Relaxed structures from a DFT study of these cases:
- interstitial S in TiSi2 (Fddd)
- off-center S on Ti's site in TiSi2 (Fddd)
- S on Si's site in TiSi2 (Fddd)

They can include metastable forms and reference structures, such as a clean host or a free molecule. Learned potentials proposed many of the starting structures, and made any amorphous part.

A periodic cell (SSi128Ti64), relaxed in r2SCAN:
193
Lattice="9.5576 8.2293 8.5228 -9.5576 -8.2293 8.5228 9.5576 -8.2293 -8.5228" pbc="T T T"
Si 8.359 -8.945 -6.395
Si 4.776 -11 -4.256
Si 7.169 -9.572 -4.269
Si 7.168 -6.925 -4.275
Si 9.589 -5.499 -4.238
Ti 12.022 -4.167 -4.24
Si 5.983 -8.941 -2.151
Si 8.37 -4.831 -2.157
Si 5.962 -3.394 -2.16
Si 3.576 -13.059 -2.125
Ti 3.576 -10.289 -2.128
Si 3.587 -7.509 -2.137
Si 8.362 -7.506 -2.137
Ti 5.977 -6.172 -2.148
Ti 10.766 -6.236 -2.129
Si 13.215 -4.903 -2.121
Si 3.568 -4.833 -2.13
Ti 3.572 -2.061 -2.128
Si 10.947 -3.718 -1.903
Si -0.013 -15.127 0.012
Si 2.399 -13.685 -0.004
Si 2.391 -11.006 0.021
Si 0.033 -9.551 -0.016
Si 4.822 -9.593 -0.046
Ti 2.394 -8.221 -0.017
Ti 7.173 -8.233 -0.013
Si 4.786 -6.889 -0.017
Si 9.552 -6.914 0.002
Si 7.168 -5.453 -0.015
Si 11.952 -5.481 0.018
Si 2.388 -5.446 -0.007
Ti 4.778 -4.116 -0.013
Ti 9.532 -4.137 0.035
Si 2.377 -2.78 -0.003
Si 7.163 -2.78 -0.021
Si 11.972 -2.735 0.047
Si 4.738 -1.359 0.034
Si 9.529 -1.377 0.012
Si 14.337 -1.349 -0.014
Ti 2.377 0.001 0.01
Ti 7.162 0.004 0.012
Ti 11.957 -0.003 0.017
Ti 16.72 -0.014 -0.006
Ti -0.015 -12.343 0.053
S -1.331 -11.816 1.988
Si 3.705 -8.906 2.016
Si -1.135 -8.763 2.035
Ti -1.21 -14.352 2.135
Si 3.617 -11.62 2.141
Ti 5.992 -10.286 2.117
Si 8.372 -8.95 2.125
Si 1.24 -7.47 2.121
Si 6.006 -7.48 2.112
Ti -1.187 -6.159 2.135
Ti 3.597 -6.158 2.116
Ti 8.369 -6.162 2.125
Si 1.2 -4.819 2.126
Si 5.981 -4.829 2.117
Si 10.758 -4.843 2.141
Si -1.194 -3.39 2.13
Si 3.584 -3.393 2.117
Si 8.356 -3.38 2.136
Si 13.145 -3.411 2.148
Ti 1.193 -2.053 2.129
Ti 5.976 -2.055 2.126
Ti 10.745 -2.062 2.142
Ti 15.526 -2.067 2.127
Si 3.574 -0.714 2.143
Si 8.356 -0.719 2.136
Si 13.14 -0.742 2.136
Si 1.184 0.718 2.135
Si 5.971 0.722 2.134
Si 10.742 0.716 2.132
Si 15.525 0.686 2.123
Ti 13.115 2.029 2.126
Ti 3.59 2.053 2.133
Ti 8.361 2.053 2.13
Si 1.284 -13.118 2.156
Ti 1.193 -10.298 2.179
Si -0.909 -10.52 3.693
Si 2.668 -9.339 4.085
Ti -2.443 -12.407 4.187
Ti 4.824 -8.19 4.249
Si -2.413 -6.828 4.249
Si 4.791 -5.428 4.244
Si 4.769 -2.765 4.241
Si 4.822 -11.02 4.262
Si 7.184 -9.56 4.252
Ti 0.005 -8.173 4.265
Ti 9.556 -8.228 4.264
Si 7.189 -6.89 4.258
Si 2.414 -6.828 4.272
Si 0.001 -5.414 4.26
Si 9.556 -5.449 4.267
Ti -2.393 -4.102 4.261
Ti 2.392 -4.104 4.254
Ti 7.173 -4.119 4.252
Ti 11.939 -4.112 4.274
Si 0 -2.765 4.259
Si 9.556 -2.79 4.268
Si 2.388 -1.346 4.265
Si 7.167 -1.343 4.263
Si 11.945 -1.339 4.262
Ti 0.001 -0.01 4.264
Ti 4.785 -0.008 4.263
Ti 9.554 -0.009 4.263
Ti 14.333 -0.003 4.256
Si 2.404 1.296 4.261
Si 7.176 1.326 4.261
Si 11.933 1.326 4.264
Si 4.816 2.76 4.251
Si 9.555 2.776 4.261
Si 14.282 2.755 4.274
Ti 7.176 4.111 4.261
Si -2.67 -9.344 4.397
Si 0.972 -10.536 4.917
Ti -1.201 -10.276 6.334
Si 5.931 -3.433 6.331
Ti 3.561 -10.297 6.373
Si 5.973 -8.967 6.384
Si -6.006 -7.489 6.405
Si -1.236 -7.467 6.402
Si 3.595 -7.498 6.399
Si 8.36 -7.511 6.394
Ti -3.6 -6.161 6.397
Ti 1.187 -6.159 6.387
Ti 5.966 -6.18 6.377
Ti 10.738 -6.169 6.405
Si -1.203 -4.822 6.392
Si 3.578 -4.839 6.38
Si 8.359 -4.842 6.399
Si -3.587 -3.39 6.393
Si 1.189 -3.396 6.386
Si 10.745 -3.391 6.413
Ti -1.195 -2.057 6.388
Ti 3.582 -2.07 6.39
Ti 8.369 -2.06 6.39
Si 1.197 -0.742 6.395
Si 5.972 -0.739 6.391
Si 10.762 -0.721 6.382
Si 3.595 0.694 6.395
Si 8.366 0.719 6.392
Ti 5.987 2.037 6.396
Ti 10.75 2.054 6.392
Si 8.365 3.385 6.391
Si 5.98 4.83 6.399
Si 10.745 4.836 6.389
Ti 8.358 6.169 6.392
Si -3.688 -8.922 6.489
Si 1.115 -8.776 6.52
Si 7.041 -2.738 8.381
Si -4.783 -6.896 8.529
Si -0.004 -6.892 8.527
Si 4.776 -6.904 8.517
Si -2.391 -5.45 8.524
Si 7.127 -5.487 8.49
Si 2.386 -5.448 8.518
Ti -4.779 -4.117 8.522
Ti 0 -4.121 8.52
Ti 4.772 -4.112 8.504
Si -2.377 -2.786 8.518
Si 2.379 -2.786 8.516
Si -0.002 -1.344 8.522
Si 4.751 -1.326 8.544
Ti 2.391 -0.009 8.526
Ti 7.158 -0.016 8.512
Si 4.78 1.326 8.524
Si 9.559 1.339 8.518
Si 7.165 2.778 8.527
Ti 4.779 4.108 8.533
Ti 9.554 4.115 8.522
Si 7.168 5.444 8.522
Si 9.551 6.892 8.521
Si 5.828 -4.95 10.632
Si -3.57 -4.837 10.647
Si 3.565 -3.4 10.638
Ti 6.026 -2.101 10.649
Si 5.954 0.729 10.642
Si 1.186 -4.846 10.653
Si -1.191 -3.394 10.651
Ti 1.195 -2.063 10.651
Si 3.566 -0.732 10.664
Si 1.193 0.716 10.655
Ti 3.586 2.049 10.661
Si 5.971 3.398 10.658
Ti 2.379 -4.117 12.78
Si -0.003 -2.782 12.782
Si 4.742 -2.793 12.764
Si 2.369 -1.335 12.793
Ti 4.732 0.037 12.789
Si 2.367 1.345 12.789
Si 4.763 2.802 12.79
Si 1.185 -0.72 14.921

A periodic cell (SSi128Ti64), relaxed in r2SCAN:
193
Lattice="9.5576 8.2293 8.5228 -9.5576 -8.2293 8.5228 9.5576 -8.2293 -8.5228" pbc="T T T"
Si 8.365 -8.956 -6.397
Si 6.894 -7.052 -4.504
S 9.682 -5.212 -4.457
Ti 7.228 -4.125 -4.258
Ti 11.901 -4.124 -4.266
Si 7.179 -9.594 -4.244
Si 8.339 -6.227 -3.04
Si 3.603 -13.048 -2.15
Ti 10.749 -6.157 -2.181
Si 5.876 -3.302 -2.172
Ti 3.59 -10.282 -2.131
Si 5.984 -8.951 -2.113
Si 3.577 -7.503 -2.136
Ti 5.961 -6.143 -2.139
Si 3.57 -4.835 -2.125
Si 13.142 -4.824 -2.15
Si 10.748 -3.321 -2.092
Si 8.018 -4.415 -1.751
Si 8.827 -7.976 -1.729
Si 2.452 -13.722 -0.075
Si 0.004 -15.123 -0.001
Si 2.392 -11.006 0
Si 4.774 -9.569 0.002
Ti 2.386 -8.23 -0.002
Ti 7.153 -8.237 0.041
Si 4.761 -6.903 0
Si 2.387 -5.449 0
Si 11.965 -5.433 -0.014
Ti 4.777 -4.106 0.002
Si 2.39 -2.781 -0.006
Si 11.968 -2.768 0.01
Si 7.166 -2.706 0.031
Si 4.773 -1.322 -0.002
Si 9.574 -1.306 0.011
Si 14.339 -1.341 -0.006
Si 9.648 -6.763 0.12
Si 7.094 -5.543 0.113
Ti 9.589 -4.076 0.066
Si 1.362 -13.017 1.957
Si 15.4 0.656 1.994
Si 3.612 -11.593 2.145
Si -1.207 -11.536 2.094
Ti 1.194 -10.287 2.132
Ti 5.973 -10.281 2.136
Si -1.19 -8.935 2.131
Si 3.582 -8.944 2.128
Si 8.367 -8.946 2.144
Si 1.198 -7.504 2.124
Ti -1.193 -6.17 2.126
Ti 3.586 -6.166 2.132
Si 1.196 -4.834 2.125
Si -1.194 -3.395 2.123
Si 3.578 -3.393 2.124
Si 13.15 -3.399 2.135
Ti 1.192 -2.059 2.123
Ti 10.749 -2.066 2.134
Ti 15.532 -2.065 2.129
Ti 5.967 -2.049 2.135
Si 3.598 -0.712 2.112
Si 8.36 -0.714 2.134
Si 13.114 -0.746 2.121
Si 1.214 0.711 2.114
Si 5.978 0.729 2.132
Si 10.747 0.72 2.129
Ti -1.153 -14.371 2.151
Si 5.966 -7.5 2.151
Ti 8.363 -6.169 2.178
Si 5.95 -4.805 2.158
Si 10.767 -4.844 2.155
Si 8.352 -3.39 2.151
Si 0.014 -2.806 4.248
Si 2.437 -1.371 4.217
Si 4.788 -11 4.271
Si -0.004 -10.897 4.277
Si 7.168 -9.566 4.266
Si -2.4 -9.528 4.257
Si 2.398 -9.547 4.255
Ti -0.001 -8.193 4.261
Ti 4.777 -8.232 4.263
Ti 9.558 -8.227 4.267
Si -2.392 -6.883 4.257
Si 2.39 -6.888 4.254
Si 7.165 -6.902 4.278
Si 0.003 -5.451 4.257
Si 4.776 -5.464 4.272
Si 9.562 -5.441 4.277
Ti -2.386 -4.115 4.258
Ti 2.396 -4.122 4.256
Ti 7.171 -4.118 4.27
Ti 11.951 -4.11 4.266
Si 4.789 -2.791 4.258
Si 9.559 -2.776 4.268
Si 14.335 -2.786 4.26
Si 7.172 -1.335 4.264
Si 11.934 -1.339 4.266
Ti 0.005 0.001 4.268
Ti 4.787 -0.009 4.26
Ti 9.557 0.001 4.262
Ti 14.308 -0.025 4.252
Si 2.465 1.247 4.259
Si 7.171 1.336 4.264
Si 11.936 1.334 4.252
Si 4.786 2.778 4.251
Si 9.556 2.781 4.262
Si 14.307 2.801 4.254
Ti 7.165 4.115 4.261
Si 1.34 -0.847 6.339
Ti -5.98 -10.274 6.387
Ti 3.58 -10.28 6.39
Ti -1.199 -10.207 6.396
Si -3.592 -8.916 6.394
Si 1.202 -8.936 6.385
Si 5.973 -8.947 6.391
Si -5.973 -7.502 6.384
Si -1.197 -7.483 6.394
Si 3.577 -7.516 6.377
Si 8.366 -7.508 6.394
Ti -3.585 -6.163 6.388
Ti 1.196 -6.178 6.387
Ti 5.98 -6.169 6.395
Ti 10.752 -6.175 6.384
Si -1.195 -4.855 6.39
Si 3.591 -4.843 6.39
Si 8.365 -4.836 6.396
Si -3.59 -3.396 6.389
Si 1.208 -3.43 6.392
Si 5.976 -3.397 6.391
Si 10.756 -3.394 6.394
Ti -1.185 -2.138 6.391
Ti 3.603 -2.08 6.39
Ti 8.365 -2.058 6.394
Si 5.981 -0.726 6.391
Si 10.75 -0.72 6.394
Si 3.612 0.717 6.406
Si 8.364 0.723 6.392
Ti 5.97 2.062 6.39
Ti 10.754 2.058 6.389
Si 8.363 3.394 6.389
Si 5.976 4.836 6.394
Si 10.748 4.841 6.386
Ti -7.164 -8.231 8.513
Ti -2.386 -8.22 8.524
Ti 2.389 -8.221 8.517
Ti 7.177 -8.239 8.508
Si -4.769 -6.895 8.518
Si 0.003 -6.883 8.524
Si 4.737 -6.859 8.473
Si -2.391 -5.453 8.522
Si 7.173 -5.459 8.535
Si 2.381 -5.447 8.518
Ti -4.776 -4.117 8.523
Ti -0.003 -4.119 8.522
Ti 4.783 -4.115 8.523
Ti 9.554 -4.111 8.512
Si -2.407 -2.797 8.531
Si 2.404 -2.796 8.527
Si 7.155 -2.779 8.51
Si 4.781 -1.333 8.521
Si 9.558 -1.331 8.52
Ti 2.391 -0.006 8.522
Ti 7.168 0.003 8.521
Si 4.786 1.338 8.524
Si 9.558 1.339 8.518
Si 7.171 2.779 8.518
Ti 4.78 4.115 8.518
Ti 9.56 4.115 8.518
Si 7.17 5.448 8.52
Si 9.561 6.892 8.518
Si 0.001 -1.42 8.564
Ti -5.971 -6.166 10.642
Ti 3.575 -6.171 10.64
Si 3.581 -3.401 10.643
Si 3.592 -0.721 10.647
Si 5.974 0.725 10.648
Ti 3.586 2.055 10.649
Si 5.976 3.396 10.648
Ti -1.196 -6.169 10.654
Si -3.581 -4.834 10.652
Si 1.192 -4.84 10.654
Si 5.981 -4.838 10.666
Si -1.193 -3.394 10.658
Ti 1.206 -2.062 10.659
Ti 5.98 -2.053 10.65
Si 1.218 0.692 10.677
Ti 2.389 -4.11 12.78
Si -0.002 -2.779 12.784
Si 4.75 -2.751 12.752
Si 2.386 -1.325 12.783
Ti 4.779 0.008 12.778
Si 2.4 1.347 12.79
Si 4.786 2.775 12.771
Ti -1.196 -2.056 14.915
Si 1.192 -0.722 14.914

A periodic cell (SSi128Ti64), relaxed in r2SCAN:
193
Lattice="9.5576 8.2293 8.5228 -9.5576 -8.2293 8.5228 9.5576 -8.2293 -8.5228" pbc="T T T"
Si 8.447 -9.025 -6.39
Si 4.779 -11.023 -4.26
Si 7.179 -9.591 -4.25
Si 9.556 -5.456 -4.294
Ti 11.944 -4.122 -4.271
Ti 4.762 -8.241 -4.23
Si 7.208 -6.837 -4.228
Ti 7.186 -4.106 -4.237
Si 3.594 -13.063 -2.136
Ti 3.593 -10.278 -2.134
Si 5.982 -8.954 -2.126
Si 3.583 -7.497 -2.12
Si 8.374 -7.519 -2.124
Ti 5.976 -6.173 -2.12
Ti 10.75 -6.177 -2.142
Si 3.576 -4.822 -2.115
Si 8.369 -4.849 -2.127
Si 13.144 -4.844 -2.138
Si 5.971 -3.392 -2.128
Si 10.752 -3.413 -2.133
Ti 3.589 -2.057 -2.131
Ti 8.357 -2.069 -2.135
Ti 13.137 -2.109 -2.129
Si 0.073 -15.209 -0.004
Si 2.402 -13.676 -0.013
Ti 4.778 -12.341 -0.002
Si 2.407 -10.994 0.002
Si 4.782 -9.559 -0.001
Si 0.018 -9.528 -0.011
Ti 2.394 -8.225 -0.003
Ti 7.171 -8.224 0
Si 0.011 -6.884 -0.003
Si 4.782 -6.898 0.003
Si 9.564 -6.884 -0.001
Si 2.398 -5.456 0.007
Si 11.951 -5.456 -0.015
Si 7.17 -5.445 0
Ti 0.013 -4.124 0.001
Ti 4.786 -4.117 0.003
Ti 9.556 -4.115 -0.004
Si 2.406 -2.785 0
Si 7.165 -2.781 -0.001
Si 11.94 -2.802 0.001
Si 0.05 -1.375 -0.015
Si 14.342 -1.359 -0.002
Si 4.782 -1.334 0.001
Si 9.531 -1.348 0.007
Ti 16.799 -0.107 0.002
Ti 2.4 -0.005 0.002
Ti 11.895 -0.038 -0.014
Ti -1.242 -14.361 2.044
Si 1.187 -13.064 2.111
Si 3.585 -11.626 2.129
Ti 1.195 -10.278 2.125
Ti 5.97 -10.277 2.133
Si -1.19 -8.932 2.122
Si 3.584 -8.949 2.124
Si 8.358 -8.943 2.134
Si 1.199 -7.514 2.121
Si 5.985 -7.496 2.125
Ti -1.187 -6.179 2.132
Ti 3.6 -6.169 2.134
Ti 8.363 -6.17 2.124
Si 1.203 -4.846 2.131
Si 5.984 -4.833 2.132
Si 10.772 -4.816 2.107
Si -1.176 -3.42 2.131
Si 3.591 -3.396 2.129
Si 8.369 -3.391 2.126
Si 13.146 -3.384 2.128
Ti 1.216 -2.075 2.138
Ti 5.978 -2.057 2.129
Ti 10.757 -2.052 2.126
Ti 15.548 -2.118 2.121
Si 3.591 -0.725 2.132
Si 8.356 -0.718 2.133
Si 13.158 -0.713 2.113
Si 1.211 0.719 2.143
Si 5.972 0.725 2.13
Si 10.737 0.722 2.126
Ti 8.354 2.062 2.138
Si -1.18 -11.533 2.162
Si 15.755 0.385 2.358
Si 2.393 -9.589 4.25
Ti 4.808 -8.249 4.23
Si 2.375 -6.851 4.225
Si 9.626 -5.49 4.186
Ti 7.179 -4.105 4.25
Si 4.773 -2.775 4.244
Si 11.944 1.338 4.246
Si -4.779 -10.998 4.268
Si 0.014 -11.014 4.266
Si 4.783 -11.021 4.255
Si -2.382 -9.554 4.261
Si 7.172 -9.564 4.265
Ti -4.772 -8.229 4.262
Ti 0.004 -8.229 4.253
Si -2.387 -6.893 4.262
Si 7.176 -6.896 4.277
Si -4.774 -5.452 4.26
Si 0.001 -5.455 4.271
Si 4.816 -5.479 4.281
Ti -2.384 -4.119 4.262
Ti 2.392 -4.119 4.257
Ti 11.957 -4.114 4.255
Si 0.008 -2.788 4.264
Si 9.566 -2.778 4.253
Si 2.394 -1.332 4.267
Si 7.17 -1.328 4.255
Si 11.954 -1.334 4.252
Ti 0.006 -0.009 4.267
Ti 4.78 0.003 4.26
Ti 9.557 -0.001 4.259
Si 2.396 1.336 4.259
Si 7.162 1.336 4.26
Si 14.288 2.724 4.3
Si 4.782 2.776 4.257
Si 9.53 2.758 4.293
Ti 7.168 4.115 4.265
Ti 11.947 4.125 4.274
Si 3.419 -7.791 6.195
Si 8.532 -4.799 6.235
Si 3.644 -4.693 6.321
Si 5.99 -3.274 6.343
Si -3.585 -8.954 6.393
Si 1.138 -9.004 6.386
Si 5.967 -8.94 6.405
Si -5.965 -7.506 6.393
Si -1.198 -7.507 6.384
Si 8.387 -7.517 6.384
Ti -3.58 -6.172 6.392
Ti 1.214 -6.178 6.402
Ti 10.762 -6.167 6.378
Si -1.194 -4.845 6.396
Si -3.579 -3.395 6.392
Si 1.184 -3.38 6.382
Si 10.791 -3.355 6.394
Ti -1.187 -2.057 6.395
Ti 3.597 -2.041 6.398
Ti 8.376 -2.045 6.384
Si 1.199 -0.713 6.395
Si 5.987 -0.686 6.394
Si 10.764 -0.712 6.382
Si 3.587 0.727 6.39
Si 8.372 0.733 6.386
Ti 5.978 2.062 6.39
Ti 10.763 2.065 6.392
Si 8.36 3.405 6.403
Si 5.976 4.839 6.389
Si 10.755 4.837 6.396
Ti 8.368 6.172 6.395
Ti 6.037 -6.128 6.489
Si 3.936 -6.46 7.957
S 7.364 -5.086 8.343
Ti -2.393 -8.228 8.522
Si -4.775 -6.892 8.524
Si -0.033 -6.905 8.52
Si -2.398 -5.442 8.527
Ti -0.031 -4.076 8.529
Ti 4.841 -4.053 8.517
Ti 9.549 -4.097 8.512
Si -2.402 -2.77 8.522
Si 2.369 -2.717 8.508
Si 7.19 -2.643 8.536
Si -0.008 -1.31 8.527
Si 4.784 -1.275 8.526
Ti 2.393 0.013 8.522
Ti 7.175 0.05 8.521
Si 4.779 1.356 8.521
Si 7.175 2.776 8.526
Ti 4.782 4.116 8.519
Si 7.186 5.403 8.515
Si 2.132 -5.278 8.655
Si 5.811 -6.405 9.22
Ti 3.588 -6.166 10.601
Si 3.539 -3.343 10.645
Ti 5.97 -2.034 10.65
Si 1.197 0.728 10.649
Ti 3.585 2.066 10.65
Ti -5.977 -6.169 10.651
Si -3.588 -4.831 10.654
Si 1.107 -4.796 10.742
Si -1.217 -3.366 10.663
Ti 1.187 -2.041 10.659
Si 3.581 -0.7 10.657
Si 5.971 0.733 10.656
Si 5.979 3.381 10.652
Si 5.814 -4.639 10.858
Si 0.001 -2.776 12.791
Si 2.394 -1.33 12.787
Ti 0.009 -0.001 12.779
Si 2.406 1.331 12.779
Si 1.212 -0.719 14.905

A periodic cell (SSi128Ti63), relaxed in r2SCAN:
192
Lattice="9.5576 8.2293 8.5228 -9.5576 -8.2293 8.5228 9.5576 -8.2293 -8.5228" pbc="T T T"
Si 8.369 -8.949 -6.395
Si 4.791 -11.011 -4.27
Si 7.174 -9.573 -4.263
Si 7.17 -6.904 -4.261
Si 9.554 -5.381 -4.263
Ti 11.964 -4.16 -4.215
Ti 7.154 -4.127 -4.245
Ti 3.603 -10.275 -2.16
Si 3.605 -7.499 -2.155
Si 3.59 -13.038 -2.128
Si 5.986 -8.942 -2.137
Si 8.372 -7.501 -2.133
Ti 5.983 -6.162 -2.131
Ti 10.758 -6.161 -2.135
Si 3.578 -4.816 -2.121
Si 8.369 -4.828 -2.114
Si 13.16 -4.84 -2.109
Si 5.971 -3.386 -2.121
Si 10.786 -3.401 -2.064
Ti 8.374 -2.059 -2.128
Ti 13.145 -2.062 -2.128
Ti 2.401 -8.188 -0.05
Si 0.009 -15.114 -0.002
Si 2.409 -13.628 -0.002
Ti 0.001 -12.297 0.04
Ti 4.775 -12.318 0.01
Si 2.41 -10.905 0.006
Si 4.782 -9.553 -0.013
Ti 7.176 -8.221 -0.003
Si 0.01 -6.908 0.009
Si 4.784 -6.886 -0.002
Si 9.561 -6.89 0
Si 11.947 -5.45 0.008
Si 2.39 -5.439 0
Si 7.168 -5.45 0.009
Ti 0.005 -4.097 -0.002
Ti 4.781 -4.112 0.005
Ti 9.556 -4.118 0.025
Si 2.392 -2.765 -0.001
Si 7.172 -2.78 0.003
Si 11.964 -2.766 0.018
Si 0.003 -1.332 -0.001
Si 4.78 -1.334 0.004
Si 9.567 -1.336 -0.004
Si 14.343 -1.34 -0.005
Ti 11.95 0.002 0.002
Si -1.541 -11.807 2.022
S 0.255 -10.497 1.961
Ti -1.19 -14.395 2.135
Si 1.255 -13.235 2.137
Ti 5.963 -10.287 2.129
Si 3.548 -8.957 2.107
Si 8.359 -8.948 2.13
Si 5.961 -7.52 2.127
Si 1.255 -7.431 2.144
Ti -1.179 -6.196 2.134
Ti 3.591 -6.158 2.132
Ti 8.364 -6.171 2.135
Si 1.202 -4.849 2.128
Si 5.977 -4.837 2.137
Si 10.754 -4.837 2.14
Si -1.187 -3.4 2.133
Si 3.583 -3.394 2.13
Si 8.361 -3.39 2.142
Si 13.149 -3.4 2.135
Ti 1.196 -2.059 2.13
Ti 5.976 -2.057 2.131
Ti 10.75 -2.06 2.126
Ti 15.536 -2.059 2.126
Si 3.585 -0.723 2.129
Si 8.361 -0.726 2.119
Si 13.15 -0.721 2.119
Si 1.2 0.708 2.133
Si 5.976 0.724 2.129
Si 10.751 0.717 2.121
Si 15.531 0.71 2.126
Ti 3.592 2.043 2.13
Ti 13.132 2.048 2.126
Ti 8.362 2.056 2.13
Si 3.565 -11.624 2.151
Si -1.399 -8.862 2.191
Si 2.331 -9.649 4.211
Ti 4.762 -8.256 4.248
Si 11.967 -1.353 4.225
Ti 9.553 0.004 4.233
Si 0.146 -11.016 4.343
Si 4.777 -11.014 4.267
Si -2.406 -9.61 4.275
Si 7.17 -9.571 4.257
Ti -4.783 -8.228 4.266
Ti -0.003 -8.198 4.288
Ti 9.553 -8.229 4.263
Si -2.397 -6.888 4.269
Si 2.41 -6.912 4.264
Si 7.163 -6.899 4.258
Si 4.78 -5.455 4.262
Si 9.558 -5.451 4.272
Si -4.781 -5.446 4.265
Si 0.009 -5.442 4.262
Ti -2.383 -4.119 4.263
Ti 2.392 -4.11 4.261
Ti 7.173 -4.117 4.271
Ti 11.951 -4.117 4.26
Si 0.003 -2.78 4.262
Si 4.776 -2.776 4.253
Si 9.57 -2.781 4.264
Si 2.391 -1.348 4.261
Si 7.173 -1.334 4.26
Ti 0.002 -0.009 4.265
Ti 4.779 -0.003 4.257
Ti 14.342 -0.007 4.252
Si 2.388 1.322 4.265
Si 7.167 1.334 4.257
Si 11.943 1.333 4.253
Si 4.785 2.771 4.265
Si 9.558 2.778 4.263
Si 14.308 2.765 4.281
Ti 7.175 4.107 4.266
Ti 11.942 4.114 4.263
Si 10.807 -0.715 6.302
Ti -5.974 -10.274 6.395
Si 1.219 -8.966 6.393
Si 5.972 -8.952 6.388
Si -3.592 -8.938 6.4
Si -5.977 -7.493 6.391
Si -1.197 -7.514 6.399
Si 3.585 -7.529 6.387
Si 8.365 -7.494 6.39
Ti -3.585 -6.168 6.394
Ti 1.192 -6.194 6.381
Ti 5.973 -6.173 6.39
Ti 10.761 -6.153 6.401
Si -1.194 -4.832 6.395
Si 3.576 -4.85 6.388
Si 8.372 -4.821 6.414
Si -3.58 -3.386 6.392
Si 1.194 -3.401 6.391
Si 5.953 -3.413 6.376
Si 10.781 -3.365 6.408
Ti -1.189 -2.055 6.39
Ti 3.583 -2.066 6.388
Ti 8.375 -2.055 6.386
Si 1.199 -0.72 6.392
Si 5.972 -0.724 6.386
Si 3.584 0.709 6.388
Si 8.378 0.718 6.379
Ti 5.987 2.05 6.396
Ti 10.759 2.05 6.395
Si 8.371 3.393 6.399
Si 5.98 4.833 6.394
Si 10.755 4.839 6.392
Si 9.668 -1.237 8.397
Ti -7.164 -8.228 8.519
Ti -2.389 -8.228 8.52
Ti 7.173 -8.226 8.519
Si -4.779 -6.889 8.521
Si -0.002 -6.89 8.521
Si 4.773 -6.902 8.515
Si 2.38 -5.451 8.518
Si 7.151 -5.46 8.526
Si -2.394 -5.445 8.529
Ti -0.004 -4.112 8.523
Ti 4.765 -4.121 8.514
Si -2.384 -2.77 8.526
Si 2.382 -2.78 8.52
Si 7.095 -2.727 8.472
Si 0 -1.333 8.523
Si 4.761 -1.33 8.514
Ti 2.388 0.002 8.523
Ti 7.176 0.003 8.513
Si 4.771 1.341 8.515
Si 7.177 2.784 8.531
Ti 4.787 4.115 8.53
Si 7.174 5.454 8.521
Si 3.565 -3.393 10.65
Si 5.929 0.751 10.641
Si 5.873 -4.905 10.679
Si -3.594 -4.825 10.659
Si 1.189 -4.836 10.654
Si -1.199 -3.396 10.655
Ti 1.19 -2.057 10.654
Ti 5.929 -2.058 10.654
Si 3.57 -0.721 10.658
Si 1.191 0.721 10.655
Ti 3.584 2.057 10.657
Si 5.977 3.392 10.658
Si -0.003 -2.78 12.784
Si 4.762 -2.783 12.794
Si 2.383 -1.335 12.786
Si 2.385 1.339 12.787
Ti -1.191 -2.052 14.917
Si 1.195 -0.709 14.914
